Relaxed surfaces of MnAsLi (P4/nmm)

Miller indices refer to the conventional cell with roughly a = 4.0 Å, c = 6.5 Å. A slab's termination, or an adsorbate's site, needn't be the most stable one. Unless it was free, the lattice is the bulk crystal's, which may come from another functional.

A (001) slab (4 As, 4 Li and 4 Mn atoms), relaxed in r2SCAN:
12
Lattice="4.0173 0 0 0 4.0173 0 0 0 25.3228" pbc="T T F"
Li 3.013 3.013 7.279
As 1.004 1.004 7.852
Mn 3.013 1.004 9.428
Mn 1.004 3.013 9.428
As 3.013 3.013 10.977
Li 1.004 1.004 11.709
Li 3.013 3.013 13.613
As 1.004 1.004 14.346
Mn 3.013 1.004 15.895
Mn 1.004 3.013 15.895
As 3.013 3.013 17.471
Li 1.004 1.004 18.044
